Relaxed surfaces of TaWCN (Pmm2)

Miller indices refer to the conventional cell with roughly a = 2.9 Å, b = 2.9 Å, c = 5.1 Å. A slab's termination, or an adsorbate's site, needn't be the most stable one. Unless it was free, the lattice is the bulk crystal's, which may come from another functional.

A (100) slab with NW beyond the crystal's formula (C4N5Ta4W5), relaxed in PBEsol:
18
Lattice="2.8443 0 0 0 5.0459 0 0 0 26.5768" pbc="T T F"
W 0 2.607 7.596
N 1.422 4.042 7.589
Ta 0 0.003 8.868
C 1.422 1.686 8.918
W 0 2.53 10.381
N 1.422 4.216 10.368
Ta 0 0.016 11.824
C 1.422 1.713 11.834
W 0 2.535 13.288
N 1.422 4.207 13.288
C 1.422 1.713 14.743
Ta 0 0.016 14.753
W 0 2.53 16.196
N 1.422 4.216 16.209
Ta 0 0.003 17.709
C 1.422 1.686 17.658
W 0 2.607 18.98
N 1.422 4.042 18.988

A (100) slab with N4Ta2W2 beyond the crystal's formula (C6N10Ta8W8), relaxed in PBEsol:
32
Lattice="2.8443 0 0 0 10.0917 0 0 0 29.4959" pbc="T T F"
N 0 5.337 7.723
Ta 1.422 5.386 8.938
N 1.422 3.993 10.444
W 0 2.469 10.506
W 0 7.523 10.472
N 1.422 8.988 10.488
C 1.422 1.592 11.822
Ta 0 4.949 11.82
C 1.422 6.633 11.85
Ta 0 9.983 11.762
W 0 2.427 13.295
N 1.422 4.106 13.297
W 0 7.476 13.293
N 1.422 9.165 13.282
C 1.422 1.614 14.748
Ta 0 4.962 14.748
C 1.422 6.659 14.748
Ta 0 10.005 14.748
W 0 2.427 16.201
N 1.422 4.106 16.199
W 0 7.476 16.203
N 1.422 9.165 16.214
C 1.422 6.633 17.646
C 1.422 1.592 17.674
Ta 0 4.949 17.676
Ta 0 9.983 17.734
W 0 2.469 18.99
W 0 7.523 19.024
N 1.422 8.988 19.008
N 1.422 3.993 19.052
Ta 1.422 5.386 20.558
N 0 5.337 21.773

A (100) slab with N2 beyond the crystal's formula (C8N10Ta8W8), relaxed in PBEsol:
34
Lattice="5.6885 0 0 2.8443 5.0459 0 0 0 26.5768" pbc="T T F"
N 1.484 0.95 7.636
N 4.205 0.95 7.636
W 2.844 2.224 7.629
Ta 5.689 0.076 8.841
Ta 5.689 4.924 8.887
C 4.194 3.386 8.993
C 7.183 3.386 8.993
N 1.408 0.841 10.365
N 4.281 0.841 10.365
W 2.844 2.545 10.365
W 5.689 2.552 10.358
Ta 2.844 0 11.826
Ta 5.689 0.016 11.823
C 4.269 3.352 11.836
C 7.108 3.352 11.836
N 1.421 0.856 13.288
N 4.267 0.856 13.288
W 2.844 2.529 13.288
W 5.689 2.533 13.288
C 4.269 3.352 14.74
C 7.108 3.352 14.74
Ta 2.844 0 14.751
Ta 5.689 0.016 14.753
N 1.408 0.841 16.211
N 4.281 0.841 16.211
W 2.844 2.545 16.212
W 5.689 2.552 16.219
C 4.194 3.386 17.583
C 7.183 3.386 17.583
Ta 5.689 0.076 17.736
Ta 5.689 4.924 17.69
N 1.484 0.95 18.941
N 4.205 0.95 18.941
W 2.844 2.224 18.947
